Relaxed surfaces of Tl2MnNiO6 (R3)

Miller indices refer to the conventional cell with roughly a = 5.3 Å, c = 13.9 Å. A slab's termination, or an adsorbate's site, needn't be the most stable one. Unless it was free, the lattice is the bulk crystal's, which may come from another functional.

A (0001) slab (3 Mn, 3 Ni, 18 O and 6 Tl atoms, net moment 15 μB), relaxed in r2SCAN+U with the first 10 atoms held:
30
Lattice="5.3705 0 0 -2.6853 4.651 0 0 0 26.9211" pbc="T T F"
Ni 0 3.101 11.676
O -0.549 1.443 12.727
O 1.71 3.454 12.727
O -1.161 4.405 12.727
Tl 2.685 1.55 13.005
Mn 0 0 13.887
O 3.784 0.292 14.911
O 1.046 1.228 14.911
O 3.226 3.131 14.911
Tl 0 3.101 15.245
Ni 0 0 7.664
O 1.771 0.317 8.095
O 4.211 1.375 8.095
O 2.074 2.959 8.095
Tl 0 3.101 8.684
Mn 2.685 1.55 9.256
O 3.238 0.051 10.336
O 1.11 1.821 10.336
O 3.707 2.779 10.336
Tl 0 0 10.907
Ni 2.685 1.55 16.181
O -0.96 1.877 17.169
O 1.54 2.881 17.169
O -0.58 4.544 17.169
Tl 0 0 17.827
Mn 0 3.101 18.353
O 0.577 1.65 19.379
Tl 2.685 1.55 19.404
O -1.545 3.327 19.379
O 0.968 4.326 19.379

A (10-14) slab (4 Mn, 4 Ni, 24 O and 8 Tl atoms, net moment 20 μB), relaxed in r2SCAN+U with the first 16 atoms held:
40
Lattice="5.3705 0 0 0 7.6479 0 0 0 24.8196" pbc="T T F"
Tl 0 2.131 10.811
Tl 0 5.956 10.809
Ni 2.685 0.096 10.981
Mn 2.685 3.904 11.004
O 2.136 2.055 11.099
O 3.226 5.736 11.062
O 4.209 3.425 12.088
O 1.046 7.279 12.176
O 1.71 4.195 12.644
O 3.784 0.39 12.724
Tl 2.685 2.079 13.531
Tl 2.685 5.902 13.533
Mn 0 0.027 13.726
Ni 0 3.867 13.703
O 0.541 1.86 13.784
O 4.822 5.827 13.821
O 1.802 4.156 7.25
O 3.678 0.478 7.334
Tl 2.663 2.21 7.962
Tl 2.718 5.827 8.217
O 4.873 5.9 8.201
Mn 5.253 0.159 8.295
O 0.473 1.976 8.291
Ni 0.131 3.975 8.308
O 1.524 7.293 9.249
O 3.742 3.549 9.395
O 4.378 0.378 10.038
O 1.097 4.285 10.022
O 3.703 3.564 14.71
O 1.539 7.229 14.726
O 4.358 0.359 15.386
O 1.15 4.201 15.52
Ni 2.638 0.014 16.299
Mn 2.881 3.816 16.283
O 2.316 1.986 16.386
Tl 0.024 5.859 16.383
Tl 0.147 1.892 16.509
O 3.209 5.702 16.487
O 4.359 3.492 17.299
O 1.058 7.489 17.346

A (01-12) slab (3 Mn, 3 Ni, 18 O and 6 Tl atoms, net moment 14.6 μB), relaxed in r2SCAN+U with the first 10 atoms held:
30
Lattice="5.3705 0 0 0 5.445 0 0 0 24.3798" pbc="T T F"
O 0.541 0.015 11.023
Tl 2.685 0.272 11.238
O 2.136 2.703 11.167
Tl 0 2.993 11.237
O 4.209 1.741 12.555
O 3.732 4.377 12.587
Ni 0 0.135 13.029
Mn 2.685 2.835 13.013
O 1.71 1.2 13.336
O 1.098 3.843 13.357
O 3.119 2.494 7.152
O 4.85 5.246 7.296
Tl 2.735 0.369 7.504
Tl 5.212 2.996 7.481
O 1.537 4.407 8.641
O 1.008 1.604 8.726
Mn 5.366 0.039 9.187
Ni 2.652 2.807 9.199
O 3.808 1.068 9.531
O 4.371 3.877 9.522
O 3.242 2.871 14.797
O 4.798 0.166 14.914
Tl 2.602 0.387 15.177
Tl 0.025 3.086 15.175
O 1.129 1.717 16.445
O 1.464 4.507 16.432
Mn 5.193 0.239 16.714
Ni 2.738 2.991 16.771
O 3.824 1.328 17.068
O 4.333 4.122 17.057
